Relaxed point defects in Ca3Ga2N4 (I41/acd)

Each is one defect in a periodic cell, named by the atoms that it adds and removes. Nearby atoms may have rearranged, and its site needn't be the most stable one. Unless it was free, the lattice is the bulk crystal's, which may come from another functional.

Ca in place of one N atom (Ca25Ga16N31, charge -1), loosely relaxed in r2SCAN:
72
Lattice="5.6204 5.6204 -7.853 5.6204 -5.6204 -7.853 -5.6204 5.6204 -7.853" pbc="T T T"
N 5.217 5.233 -21.725
Ga 6.411 4.17 -20.502
Ca 3.992 7.14 -19.772
N 5.584 2.698 -19.374
Ca 3.748 4.244 -19.375
Ca 4.193 1.573 -17.697
N 5.269 5.933 -17.746
N 8.861 2.308 -17.639
N 2.413 3.268 -17.642
Ca 6.846 3.77 -17.584
Ca 1.403 7.13 -17.602
Ga 1.38 1.909 -16.708
Ca 4.127 4.626 -16.031
N 5.574 2.847 -15.943
Ca 6.87 0.982 -15.787
N 2.839 6.578 -15.707
N 2.772 0.907 -15.607
N -0.05 2.837 -15.548
Ca 9.657 1.121 -15.38
Ca 1.383 4.693 -15.238
Ga 4.231 2.032 -14.776
Ga 7.006 3.811 -14.658
Ga 1.407 7.62 -14.733
N 5.269 0.498 -13.958
N 3.203 3.385 -13.865
N 0.3 6.241 -13.873
Ca 0.99 1.91 -13.793
N 7.984 2.409 -13.714
Ca 3.079 0.021 -13.386
Ga 6.542 1.47 -12.756
Ga 4.661 4.238 -12.819
Ga -0.987 7.118 -12.73
N -0.106 3.207 -12.266
N -2.017 5.722 -11.757
N 7.489 0.04 -11.747
Ca 2.045 3.497 -11.66
N 3.684 5.559 -11.733
Ca 3.569 -1.939 -11.585
N 5.573 2.846 -11.621
Ca 1.588 6.535 -11.447
Ga 1.405 0.526 -11.209
Ga -0.885 4.298 -10.933
Ga 6.559 -1.391 -10.695
Ca 4.103 1.252 -10.712
N -2.267 3.159 -9.971
Ca 4.391 4.147 -9.755
N 0.35 5.18 -9.695
N 2.624 2.488 -9.559
N 5.345 -0.406 -9.531
Ga -1.309 1.816 -8.942
Ga 4.222 -1.83 -8.774
Ga 1.448 3.749 -8.747
Ca 1.328 0.912 -8.213
N 5.65 2.851 -8.152
Ca -1.375 4.531 -8.042
N 2.796 -0.892 -7.823
Ca 4.236 1.097 -7.764
Ca -4.437 4.762 -7.827
N 2.711 4.831 -7.738
N 0.005 2.757 -7.64
Ga 4.12 3.858 -6.852
N 0.36 -0.356 -5.998
Ca -1.284 1.533 -5.965
Ca 4.177 -1.373 -5.874
N -3.245 3.396 -5.929
N 3.244 2.543 -5.783
Ca 1.128 4.154 -5.817
Ca 1.705 1.29 -4.639
N -0.003 2.805 -4.064
Ca 1.761 -1.315 -3.373
Ga -0.916 1.301 -2.884
N 0.438 0.396 -1.868

Ca in place of one N atom (Ca25Ga16N31, charge -3), loosely relaxed in r2SCAN:
72
Lattice="5.6204 5.6204 -7.853 5.6204 -5.6204 -7.853 -5.6204 5.6204 -7.853" pbc="T T T"
N 5.137 5.321 -21.686
Ga 6.401 4.261 -20.53
Ca 4.045 7.119 -19.794
Ca 3.672 4.225 -19.481
N 5.604 2.748 -19.353
N 2.334 3.271 -17.789
N 5.245 5.946 -17.799
Ca 4.187 1.556 -17.709
N 8.86 2.238 -17.656
Ca 6.923 3.738 -17.611
Ca 1.424 7.233 -17.56
Ga 1.345 1.947 -16.787
Ca 3.995 4.573 -16.287
N 5.578 2.915 -15.968
Ca 6.849 0.979 -15.823
N 2.791 0.946 -15.658
N 2.849 6.596 -15.721
N -0.03 2.852 -15.588
Ca 9.601 1.203 -15.414
Ca 1.372 4.783 -15.133
Ga 4.246 2.04 -14.822
Ga 7.019 3.807 -14.686
Ga 1.422 7.698 -14.721
N 5.326 0.521 -14.064
N 3.223 3.363 -13.885
Ca 1.056 1.935 -13.844
N 0.366 6.334 -13.768
N 8.003 2.436 -13.705
Ca 3.231 0.038 -13.236
Ga 6.552 1.454 -12.765
Ga 4.656 4.137 -12.779
Ga -0.976 7.165 -12.684
N -0.062 3.231 -12.305
N -1.974 5.717 -11.763
Ca 3.566 -2.137 -11.72
N 7.517 0.148 -11.695
N 3.592 5.358 -11.668
N 5.532 2.745 -11.576
Ca 2.091 3.386 -11.602
Ca 1.557 6.445 -11.451
Ga 1.412 0.506 -11.217
Ga -0.867 4.293 -10.944
Ga 6.374 -1.129 -10.627
Ca 4.145 1.07 -10.545
N -2.248 3.172 -10.009
Ca 4.415 4.089 -9.736
N 0.331 5.172 -9.677
N 2.668 2.488 -9.465
N 5.577 -0.108 -9.061
Ga -1.303 1.825 -8.967
Ga 4.317 -1.725 -8.873
Ga 1.449 3.753 -8.7
Ca 1.346 0.898 -8.283
N 5.621 2.953 -8.056
Ca -1.44 4.5 -8.018
N 2.824 -0.885 -7.856
Ca -4.471 4.87 -7.791
N -0.005 2.727 -7.677
N 2.662 4.86 -7.68
Ca 4.256 1.178 -7.637
Ga 4.087 3.922 -6.821
Ca -1.197 1.272 -6.058
N -3.282 3.557 -6.024
Ca 4.186 -1.377 -5.91
N 0.477 -0.467 -5.811
N 3.236 2.602 -5.702
Ca 0.968 4.082 -5.732
Ca 1.706 1.326 -4.467
N -0.257 2.384 -4.366
Ca 1.759 -1.377 -3.543
Ga -0.964 1.173 -2.971
N 0.474 0.378 -1.947

Ca in place of one N atom (Ca25Ga16N31, charge +2, atomic moments summing to 0.5 μB), relaxed in r2SCAN:
72
Lattice="5.6204 5.6204 -7.853 5.6204 -5.6204 -7.853 -5.6204 5.6204 -7.853" pbc="T T T"
N 5.28 5.179 -21.728
Ga 6.554 4.231 -20.616
Ca 3.71 7.115 -19.725
N 5.637 2.86 -19.368
Ca 3.803 4.3 -19.285
N 2.333 3.172 -17.762
N 5.07 6.09 -17.774
Ca 4.344 1.535 -17.678
Ca 6.784 4.101 -17.668
Ga 1.371 1.853 -16.684
N 5.649 2.865 -16.022
Ca 6.977 0.933 -15.944
Ca 4.382 4.801 -15.813
N 2.795 0.913 -15.716
N 2.808 6.535 -15.688
Ca 1.483 4.557 -15.607
Ca 9.813 0.938 -15.49
N -0.036 2.799 -15.449
Ga 4.239 1.993 -14.955
Ga 7.031 3.772 -14.745
Ga 1.487 7.496 -14.649
N 5.29 0.541 -13.99
N 3.253 3.291 -13.852
Ca 1.104 1.519 -13.771
N 5.991 5.168 -13.801
Ca -1.306 3.991 -13.697
N 0.493 6.075 -13.653
N 7.99 2.503 -13.636
Ga 6.564 1.432 -12.812
Ga 4.651 4.248 -12.783
Ga -0.886 7.083 -12.621
Ca 3.771 1.497 -12.416
Ca 1.744 4.331 -12.282
N -0.058 2.859 -12.067
Ca 3.737 -1.52 -11.898
N 7.467 0.009 -11.803
N -1.922 5.646 -11.762
N 3.691 5.622 -11.778
N 1.955 0.076 -11.675
N 5.483 2.758 -11.565
Ca 1.815 7.011 -11.43
Ga 6.521 -1.391 -10.794
Ga 0.804 1.566 -10.82
Ga -0.973 4.242 -10.774
N 3.246 -3.169 -9.9
N -2.439 3.199 -9.925
Ca 3.304 0.828 -9.786
Ca 6.792 1.546 -9.797
Ca 4.348 4.128 -9.841
N 0.338 5.155 -9.686
N 5.279 -0.456 -9.619
Ga -1.443 1.897 -8.858
Ga 1.373 3.59 -8.903
Ga 4.225 -1.914 -8.8
N 5.582 2.748 -8.064
Ca -4.237 4.6 -8.074
N 2.793 -0.802 -7.928
N 2.793 4.642 -7.904
N -0.032 2.748 -7.628
Ca -1.373 4.64 -7.647
Ca 4.519 0.874 -7.426
Ca 1.561 1.123 -7.131
Ga 4.202 3.716 -6.862
Ca -1.291 1.593 -5.872
Ca 1.272 4.136 -5.883
N -3.22 3.247 -5.792
N 3.283 2.404 -5.739
N -0.003 2.821 -4.159
Ca 1.872 1.529 -3.928
Ca 1.757 -1.4 -3.727
Ga -0.941 1.398 -2.935
N 0.348 0.419 -1.863

Ca in place of one N atom (Ca25Ga16N31, charge +4, atomic moments summing to 0.5 μB), loosely relaxed in r2SCAN:
72
Lattice="5.6204 5.6204 -7.853 5.6204 -5.6204 -7.853 -5.6204 5.6204 -7.853" pbc="T T T"
N 5.263 5.194 -21.718
Ga 6.547 4.204 -20.649
Ca 3.68 7.112 -19.8
N 5.684 2.86 -19.385
Ca 3.814 4.3 -19.257
N 2.311 3.178 -17.773
N 5.024 6.034 -17.774
Ca 4.319 1.519 -17.655
Ca 6.777 4.07 -17.663
Ga 1.372 1.847 -16.701
N 5.648 2.872 -16.02
Ca 6.962 0.991 -15.786
Ca 4.381 4.797 -15.788
N 2.793 0.917 -15.72
Ca 1.488 4.56 -15.725
N 2.814 6.547 -15.686
Ca 9.836 0.941 -15.541
N -0.037 2.823 -15.437
Ga 4.24 1.993 -14.957
Ga 7.033 3.802 -14.738
Ga 1.514 7.515 -14.639
N 5.298 0.544 -13.981
N 3.276 3.279 -13.853
Ca 1.142 1.518 -13.814
N 5.995 5.186 -13.794
N 7.988 2.498 -13.673
Ca -1.291 3.981 -13.676
N 0.519 6.106 -13.66
Ga 6.561 1.446 -12.801
Ga 4.666 4.246 -12.782
Ga -0.854 7.094 -12.606
Ca 1.763 4.392 -12.471
Ca 3.8 1.48 -12.419
N 0.038 2.841 -11.991
Ca 3.692 -1.594 -11.865
N 7.47 0.015 -11.806
N -1.891 5.64 -11.771
N 3.678 5.622 -11.786
N 2.001 0.106 -11.615
N 5.483 2.773 -11.572
Ca 1.754 6.861 -11.173
Ga 0.695 1.402 -10.882
Ga 6.505 -1.394 -10.826
Ga -0.959 4.251 -10.747
N -2.434 3.188 -9.963
N 3.258 -3.19 -9.866
Ca 4.381 4.156 -9.861
Ca 6.785 1.569 -9.812
N 5.239 -0.462 -9.678
Ca 3.311 0.757 -9.732
N 0.335 5.233 -9.674
Ga -1.468 1.891 -8.892
Ga 4.226 -1.915 -8.793
Ga 1.267 3.768 -8.829
N 5.535 2.751 -8.096
Ca -4.236 4.585 -8.096
N 2.795 -0.756 -7.924
N 2.794 4.6 -7.943
N -0.002 2.743 -7.711
Ca -1.446 4.622 -7.52
Ca 4.568 0.865 -7.363
Ca 1.559 1.12 -7.079
Ga 4.214 3.715 -6.858
Ca -1.313 1.567 -5.868
N -3.201 3.361 -5.91
N 3.298 2.377 -5.77
Ca 1.289 4.138 -5.843
N -0.01 2.815 -4.195
Ca 1.88 1.525 -3.924
Ca 1.768 -1.381 -3.717
Ga -0.937 1.395 -2.949
N 0.353 0.423 -1.879

Ca in place of one N atom (Ca25Ga16N31, charge -2, atomic moments summing to 0.5 μB), loosely relaxed in r2SCAN:
72
Lattice="5.6204 5.6204 -7.853 5.6204 -5.6204 -7.853 -5.6204 5.6204 -7.853" pbc="T T T"
N 5.176 5.246 -21.713
Ga 6.412 4.219 -20.531
Ca 4.008 7.138 -19.743
Ca 3.728 4.228 -19.456
N 5.602 2.711 -19.381
N 5.212 5.946 -17.782
Ca 4.2 1.565 -17.715
N 2.404 3.239 -17.727
N 8.862 2.28 -17.57
Ca 6.865 3.757 -17.595
Ca 1.389 7.132 -17.6
Ga 1.382 1.909 -16.735
Ca 4.046 4.604 -16.178
Ca 6.886 1.018 -15.877
N 5.588 2.926 -15.937
N 2.839 6.579 -15.695
N 2.793 0.93 -15.644
N -0.028 2.804 -15.551
Ca 9.613 1.153 -15.295
Ca 1.367 4.706 -15.189
Ga 4.246 2.05 -14.814
Ga 1.415 7.645 -14.735
Ga 7.008 3.837 -14.648
N 5.335 0.527 -14.117
N 3.206 3.384 -13.88
Ca 1.039 1.894 -13.802
N 0.314 6.269 -13.849
Ca 6.694 -1.446 -13.673
N 7.987 2.458 -13.654
Ca 3.201 0.026 -13.322
Ga 6.517 1.449 -12.784
Ga 4.646 4.217 -12.813
Ga -0.988 7.133 -12.723
N -0.079 3.205 -12.276
N 7.464 0.04 -11.762
N -1.992 5.718 -11.758
N 3.656 5.516 -11.707
Ca 3.488 -2.031 -11.646
N 5.522 2.786 -11.612
Ca 2.076 3.431 -11.62
Ca 1.558 6.48 -11.5
Ga 1.406 0.502 -11.192
Ga -0.879 4.288 -10.934
Ga 6.504 -1.368 -10.705
Ca 4.095 1.137 -10.634
N -2.274 3.158 -9.993
Ca 4.42 4.113 -9.763
N 0.35 5.179 -9.705
N 2.661 2.521 -9.49
N 5.435 -0.385 -9.379
Ga -1.326 1.826 -8.938
Ga 4.235 -1.83 -8.766
Ga 1.449 3.766 -8.724
Ca 1.329 0.91 -8.266
N 5.649 2.872 -8.128
Ca -1.388 4.549 -8.037
N 2.814 -0.876 -7.799
Ca -4.436 4.8 -7.825
Ca 4.235 1.118 -7.724
N 2.677 4.86 -7.693
N -0.013 2.75 -7.649
Ga 4.096 3.872 -6.855
Ca -1.232 1.482 -5.971
N -3.252 3.457 -5.987
Ca 4.18 -1.369 -5.863
N 0.422 -0.363 -5.867
N 3.237 2.563 -5.752
Ca 1.709 1.338 -4.497
N -0.057 2.793 -4.058
Ca 1.753 -1.37 -3.506
Ga -0.947 1.274 -2.858
N 0.489 0.385 -1.941

Ca in place of one N atom (Ca25Ga16N31, charge -4, atomic moments summing to 0.5 μB), loosely relaxed in r2SCAN:
72
Lattice="5.6204 5.6204 -7.853 5.6204 -5.6204 -7.853 -5.6204 5.6204 -7.853" pbc="T T T"
N 5.135 5.339 -21.673
Ga 6.406 4.258 -20.52
Ca 4.048 7.109 -19.817
Ca 3.664 4.216 -19.505
N 5.584 2.756 -19.346
N 2.344 3.263 -17.791
N 5.234 5.964 -17.807
Ca 4.186 1.56 -17.724
N 8.621 1.951 -17.698
Ca 6.977 3.693 -17.599
Ca 1.444 7.272 -17.563
Ga 1.333 1.955 -16.788
Ca 4.005 4.584 -16.317
N 5.593 2.942 -15.962
Ca 6.877 0.981 -15.907
N 2.798 0.943 -15.705
N 2.877 6.612 -15.704
N -0.016 2.889 -15.571
Ca 9.613 1.228 -15.528
Ca 1.402 4.811 -15.094
Ga 4.259 2.032 -14.859
Ga 7.037 3.817 -14.684
Ga 1.422 7.706 -14.715
N 5.337 0.52 -14.128
N 3.219 3.312 -13.891
Ca 1.047 1.921 -13.843
N 0.364 6.347 -13.756
N 8.004 2.46 -13.666
Ca 6.564 -1.52 -13.577
Ca 3.239 0.065 -13.256
Ga 6.531 1.432 -12.785
Ga 4.653 4.108 -12.808
Ga -0.981 7.167 -12.677
N -0.061 3.223 -12.301
N -1.983 5.716 -11.765
N 7.481 0.107 -11.714
N 3.595 5.314 -11.726
Ca 3.551 -2.123 -11.601
N 5.523 2.725 -11.583
Ca 2.095 3.36 -11.595
Ca 1.556 6.416 -11.439
Ga 1.413 0.491 -11.21
Ga -0.877 4.285 -10.951
Ga 6.38 -1.13 -10.543
Ca 4.154 1.04 -10.507
N -2.252 3.174 -10.013
Ca 4.416 4.083 -9.745
N 0.318 5.148 -9.683
N 2.672 2.493 -9.454
N 5.701 0.02 -8.978
Ga -1.295 1.836 -8.96
Ga 4.42 -1.606 -8.928
Ga 1.451 3.752 -8.688
Ca 1.349 0.892 -8.286
N 5.61 2.991 -8.034
Ca -1.426 4.514 -8.027
N 2.852 -0.865 -7.842
Ca -4.469 4.881 -7.787
N 0 2.73 -7.667
N 2.649 4.86 -7.651
Ca 4.28 1.194 -7.619
Ga 4.085 3.94 -6.813
Ca -1.204 1.294 -6.027
N -3.281 3.562 -6.007
Ca 4.214 -1.398 -5.943
N 0.481 -0.463 -5.803
N 3.233 2.611 -5.69
Ca 1.693 1.348 -4.438
N -0.276 2.406 -4.324
Ca 1.765 -1.413 -3.619
Ga -1.045 1.143 -2.966
N 0.413 0.394 -1.918

Ca in place of one Ga atom (Ca25Ga15N32, charge -1), relaxed in r2SCAN:
72
Lattice="5.6204 5.6204 -7.853 5.6204 -5.6204 -7.853 -5.6204 5.6204 -7.853" pbc="T T T"
N 5.302 5.198 -21.729
Ga 6.561 4.224 -20.592
Ca 3.784 7.055 -19.967
N 5.594 2.817 -19.414
Ca 3.807 4.311 -19.157
N 2.314 3.159 -17.762
Ca 4.399 1.556 -17.669
Ca 6.855 4.131 -17.672
N 8.845 2.313 -17.635
N 4.865 5.758 -17.648
Ga 1.399 1.857 -16.658
Ca 7.082 1.009 -16.028
N 5.606 2.77 -15.923
N 2.833 0.873 -15.723
Ca 4.209 4.591 -15.745
Ca 1.264 4.69 -15.682
N 2.757 6.5 -15.667
Ca 9.879 0.992 -15.509
N 0.001 2.814 -15.48
Ga 4.224 1.801 -14.713
Ga 6.998 3.713 -14.737
Ga 1.365 7.466 -14.698
N 5.24 0.357 -13.853
Ca -1.3 4.153 -13.797
N 5.961 5.135 -13.82
N 0.411 6.028 -13.758
Ca 1.242 1.573 -13.715
N 7.982 2.42 -13.693
N 3.266 3.11 -13.606
N 2.365 8.754 -13.649
Ga 6.535 1.395 -12.803
Ga -0.941 7.042 -12.768
Ga 4.69 4.178 -12.73
Ca 3.853 -1.263 -12.354
Ca 1.759 4.376 -12.28
N -0.07 2.967 -12.152
N 1.973 -0.064 -11.792
N 7.496 -0.006 -11.798
N 3.717 5.632 -11.804
N -1.931 5.671 -11.742
Ca 3.749 1.496 -11.581
N 5.654 2.795 -11.56
Ca 1.88 7.159 -11.614
Ga -0.911 4.213 -10.871
Ga 6.497 -1.406 -10.822
Ca 0.853 1.511 -10.549
N -2.356 3.161 -9.923
Ca 6.906 1.578 -9.839
Ca 4.403 4.125 -9.81
N 5.258 -0.443 -9.703
N 2.727 2.486 -9.719
N 0.381 5.148 -9.707
Ga 4.169 -1.886 -8.876
Ga -1.48 1.721 -8.89
Ga 1.54 3.729 -8.836
Ca 4.12 1.079 -8.332
N 5.639 2.79 -8.047
N 2.769 -0.885 -7.881
Ca -4.231 4.626 -7.934
Ca -1.269 4.566 -7.915
N 2.815 4.763 -7.765
N 0.046 2.668 -7.747
Ca 1.576 1.027 -7.17
Ga 4.228 3.733 -6.832
Ca -1.284 1.539 -5.915
Ca 1.336 4.133 -5.891
N 3.216 2.401 -5.815
N -0.045 2.807 -4.159
Ca 1.869 1.551 -3.914
Ca 1.833 -1.38 -3.671
Ga -0.942 1.407 -2.933
N 0.398 0.425 -1.879

Ga in place of one N atom (Ca24Ga17N31, charge +2), relaxed in r2SCAN:
72
Lattice="5.6204 5.6204 -7.853 5.6204 -5.6204 -7.853 -5.6204 5.6204 -7.853" pbc="T T T"
N 5.26 5.197 -21.646
Ga 6.535 4.198 -20.593
Ca 3.748 7.129 -19.705
N 5.599 2.849 -19.367
Ca 3.79 4.32 -19.265
N 2.311 3.185 -17.767
Ca 4.305 1.559 -17.665
N 8.845 2.373 -17.722
Ca 6.745 4.077 -17.657
N 5.094 6.107 -17.708
Ga 1.364 1.845 -16.696
Ca 7.012 0.983 -15.991
N 5.62 2.862 -15.986
Ca 4.341 4.788 -15.788
N 2.785 0.931 -15.7
Ca 1.439 4.572 -15.652
N 2.784 6.543 -15.686
Ca 9.816 0.915 -15.444
N -0.025 2.776 -15.446
Ga 4.229 1.97 -14.877
Ga 7.016 3.772 -14.75
Ga 1.474 7.519 -14.653
N 5.267 0.535 -13.92
N 3.263 3.276 -13.782
Ca 1.157 1.527 -13.739
N 8.035 2.476 -13.718
Ca -1.286 4.006 -13.702
N 0.468 6.066 -13.697
N 2.389 8.828 -13.554
Ga 6.604 1.451 -12.839
Ga 4.704 4.277 -12.787
Ga -0.899 7.064 -12.645
Ca 1.75 4.382 -12.345
Ca 3.843 1.553 -12.216
N -0.018 2.874 -12.04
Ca 3.77 -1.482 -11.922
N 7.471 0.025 -11.792
N 3.698 5.613 -11.79
N -1.922 5.65 -11.775
N 5.599 2.838 -11.616
N 2.003 0.103 -11.533
Ca 1.833 7.062 -11.499
Ga 6.51 -1.413 -10.836
Ga -0.971 4.266 -10.773
Ga 0.846 1.638 -10.674
N -2.438 3.215 -9.919
Ga 3.261 0.511 -9.761
Ca 6.726 1.561 -9.83
Ca 4.317 3.991 -9.823
N 5.192 -0.523 -9.675
N 0.248 5.248 -9.635
Ga 1.277 3.682 -8.971
Ga 4.22 -2 -8.806
Ga -1.472 1.912 -8.835
Ca -4.196 4.617 -8.132
N 2.799 -0.838 -8
N 5.647 2.801 -8.004
N 2.791 4.596 -7.937
N -0.054 2.798 -7.614
Ca -1.355 4.694 -7.648
Ca 4.496 0.938 -7.495
Ca 1.531 1.12 -7.381
Ga 4.227 3.726 -6.842
N 0.397 -0.396 -6.003
Ca -1.266 1.607 -5.873
Ca 1.27 4.124 -5.923
N 3.275 2.367 -5.816
N -0.016 2.812 -4.161
Ca 1.854 1.508 -4.045
Ca 1.788 -1.354 -3.681
Ga -0.945 1.358 -2.923
N 0.37 0.393 -1.884

Ga in place of one N atom (Ca24Ga17N31, charge +4), loosely relaxed in r2SCAN:
72
Lattice="5.6204 5.6204 -7.853 5.6204 -5.6204 -7.853 -5.6204 5.6204 -7.853" pbc="T T T"
N 5.202 5.241 -21.567
Ga 6.538 4.154 -20.649
Ca 3.762 7.084 -19.884
N 5.666 2.799 -19.406
Ca 3.814 4.295 -19.258
N 2.253 3.255 -17.755
Ca 6.701 3.992 -17.67
N 5.051 6.018 -17.72
Ca 4.312 1.496 -17.64
Ga 1.377 1.886 -16.698
N 5.61 2.854 -15.989
Ca 4.304 4.76 -15.793
N 2.802 0.933 -15.723
Ca 6.997 1.046 -15.736
Ca 1.402 4.648 -15.733
N 2.801 6.567 -15.697
Ca 9.903 0.915 -15.582
N -0.024 2.838 -15.431
Ga 4.236 1.959 -14.872
Ga 6.992 3.816 -14.76
Ga 1.476 7.553 -14.673
N 5.306 0.546 -13.911
Ca 1.214 1.509 -13.794
N 3.291 3.233 -13.77
N 5.996 5.228 -13.846
N 0.441 6.069 -13.806
N 8.019 2.532 -13.715
Ca -1.24 4.05 -13.69
Ga 6.596 1.491 -12.796
Ga 4.707 4.255 -12.78
Ga -0.86 7.06 -12.673
Ca 1.785 4.425 -12.54
Ca 3.871 1.486 -12.178
N 0.147 2.831 -11.902
Ca 3.674 -1.627 -11.827
N 7.478 0.055 -11.776
N -1.857 5.63 -11.775
N 3.687 5.608 -11.791
N 5.598 2.844 -11.597
N 2.013 0.005 -11.533
Ca 1.756 6.821 -11.133
Ga 6.456 -1.356 -10.855
Ga 0.753 1.348 -10.81
Ga -0.928 4.242 -10.725
N -2.424 3.199 -9.975
N 3.258 -3.257 -9.838
N 5.025 -0.418 -9.758
Ca 6.791 1.612 -9.843
Ca 4.367 4.03 -9.836
Ga 3.063 0.432 -9.748
N 0.349 5.274 -9.664
Ga -1.475 1.896 -8.902
Ga 4.202 -1.964 -8.793
Ga 1.231 3.883 -8.734
Ca -4.119 4.591 -8.261
N 2.756 -0.791 -8.045
N 5.622 2.861 -8.036
N 2.808 4.628 -7.926
N -0.009 2.793 -7.724
Ca 4.467 1.011 -7.555
Ca -1.465 4.638 -7.386
Ca 1.541 1.141 -7.265
Ga 4.238 3.762 -6.811
Ca -1.314 1.564 -5.876
N -3.2 3.354 -5.896
N 3.276 2.393 -5.789
Ca 1.308 4.135 -5.817
N -0.012 2.823 -4.196
Ca 1.878 1.519 -3.982
Ca 1.832 -1.371 -3.779
Ga -0.931 1.36 -2.949
N 0.375 0.434 -1.882

Ga in place of one N atom (Ca24Ga17N31, charge +6), relaxed in r2SCAN:
72
Lattice="5.6204 5.6204 -7.853 5.6204 -5.6204 -7.853 -5.6204 5.6204 -7.853" pbc="T T T"
N 5.137 5.239 -21.537
Ga 6.354 3.952 -20.83
Ca 3.741 7.063 -19.923
N 5.656 2.796 -19.423
Ca 3.78 4.295 -19.266
N 2.243 3.246 -17.753
N 4.999 5.986 -17.764
Ca 6.654 4.034 -17.698
Ca 4.296 1.519 -17.643
Ga 1.384 1.871 -16.697
N 5.629 2.874 -16.003
Ca 4.295 4.756 -15.808
N 2.806 0.926 -15.729
Ca 7.002 1.07 -15.732
Ca 1.426 4.616 -15.734
N 2.808 6.566 -15.689
Ca 9.915 0.868 -15.568
N 0.002 2.787 -15.38
Ga 4.241 1.969 -14.89
Ga 6.971 3.816 -14.762
Ga 1.484 7.533 -14.701
N 5.292 0.559 -13.91
Ca 1.239 1.489 -13.808
N 3.299 3.261 -13.801
N 6.003 5.233 -13.839
N 0.46 6.082 -13.778
N 8.011 2.539 -13.733
Ca -1.223 4.043 -13.66
Ga 6.587 1.492 -12.799
Ga 4.698 4.283 -12.785
Ga -0.886 7.034 -12.656
Ca 1.788 4.439 -12.555
Ca 3.891 1.565 -12.217
Ca 3.629 -1.591 -11.948
N 0.162 2.841 -11.878
N 7.456 0.058 -11.78
N -1.875 5.626 -11.774
N 3.673 5.643 -11.802
N 5.588 2.865 -11.582
N 2.233 0.3 -11.165
Ca 1.738 6.816 -11.08
Ga 6.46 -1.366 -10.857
Ga 0.67 1.371 -10.79
Ga -0.955 4.257 -10.706
N -2.445 3.206 -9.977
Ca 6.803 1.608 -9.855
Ca 4.419 4.138 -9.871
N 3.25 -3.2 -9.838
Ga 3.304 0.067 -9.68
N 5.149 -0.451 -9.623
N 0.294 5.311 -9.632
Ga -1.497 1.885 -8.93
Ga 4.276 -2.069 -8.715
Ga 1.191 3.919 -8.744
Ca -4.072 4.573 -8.357
N 2.824 -0.759 -7.993
N 5.596 2.875 -8.05
N 2.8 4.603 -7.989
N 0.009 2.749 -7.793
Ca 4.519 1.008 -7.482
Ca -1.442 4.648 -7.435
Ca 1.563 1.142 -7.197
Ga 4.179 3.738 -6.852
Ca -1.308 1.545 -5.887
N -3.245 3.397 -5.937
N 3.263 2.384 -5.788
Ca 1.286 4.15 -5.81
N -0.05 2.856 -4.196
Ca 1.845 1.518 -3.957
Ca 1.844 -1.394 -3.857
Ga -0.952 1.408 -2.958
N 0.351 0.458 -1.889

Ga in place of one N atom (Ca24Ga17N31, charge -2), loosely relaxed in r2SCAN:
72
Lattice="5.6204 5.6204 -7.853 5.6204 -5.6204 -7.853 -5.6204 5.6204 -7.853" pbc="T T T"
N 5.287 5.149 -21.676
Ga 6.647 4.123 -20.626
Ca 3.822 7.209 -19.62
Ca 3.875 4.197 -19.531
N 5.759 2.692 -19.429
N 2.394 3.268 -17.699
Ca 6.971 3.904 -17.68
Ca 4.278 1.565 -17.639
N 8.881 2.253 -17.63
N 5.17 5.926 -17.523
Ga 1.41 1.847 -16.75
Ca 4.091 4.482 -16.055
N 5.696 2.823 -15.909
Ca 1.157 4.649 -15.942
N 2.805 0.927 -15.696
Ca 6.884 0.91 -15.599
N 2.766 6.417 -15.59
N 0.024 2.736 -15.528
Ca 9.713 1.044 -15.247
Ga 1.349 7.553 -14.764
Ga 4.288 1.842 -14.744
Ga 7.084 3.707 -14.659
N 0.183 6.129 -14.077
N 5.224 0.403 -13.756
Ca 1.305 1.503 -13.817
N 3.479 3.258 -13.813
Ca -1.318 4.269 -13.706
N 8.018 2.33 -13.636
Ca 2.14 4.949 -13.301
Ga 4.831 4.243 -12.775
Ga -0.896 7.076 -12.762
Ga 6.538 1.392 -12.692
Ca 3.915 -1.227 -12.088
N 3.769 5.687 -11.862
Ga 0.676 3.266 -11.752
N 1.961 -0.166 -11.69
N 7.571 0.022 -11.746
Ca 3.491 1.763 -11.655
N -1.94 5.748 -11.694
N 5.591 2.805 -11.526
Ga 6.594 -1.437 -10.875
Ca 1.69 6.447 -10.837
Ga 0.993 1.183 -10.64
Ga -1.004 4.376 -10.601
N 5.237 -0.525 -9.781
Ca 6.78 1.605 -9.835
N -2.495 3.155 -9.791
Ca 4.234 4.11 -9.826
N 2.461 2.003 -9.451
N 0.057 5.376 -9.256
Ga 1.317 3.63 -9.012
Ga 4.196 -1.973 -8.847
Ga -1.452 1.815 -8.775
Ca 4.145 0.964 -8.202
N 5.568 2.842 -8.148
Ca -4.302 4.664 -8.01
N 2.787 4.703 -7.931
N 2.837 -0.991 -7.842
Ca 1.27 0.85 -7.732
N -0.067 2.727 -7.588
Ca -1.458 4.6 -7.603
Ga 4.213 3.742 -6.913
N -3.207 3.331 -6.044
Ca 1.299 3.986 -5.991
N 0.642 -0.432 -5.777
Ca -1.326 1.664 -5.85
N 3.262 2.572 -5.692
Ca 1.787 1.355 -4.344
N 0.005 2.83 -4.161
Ca 1.775 -1.309 -3.501
Ga -0.905 1.409 -2.938
N 0.488 0.397 -2.014
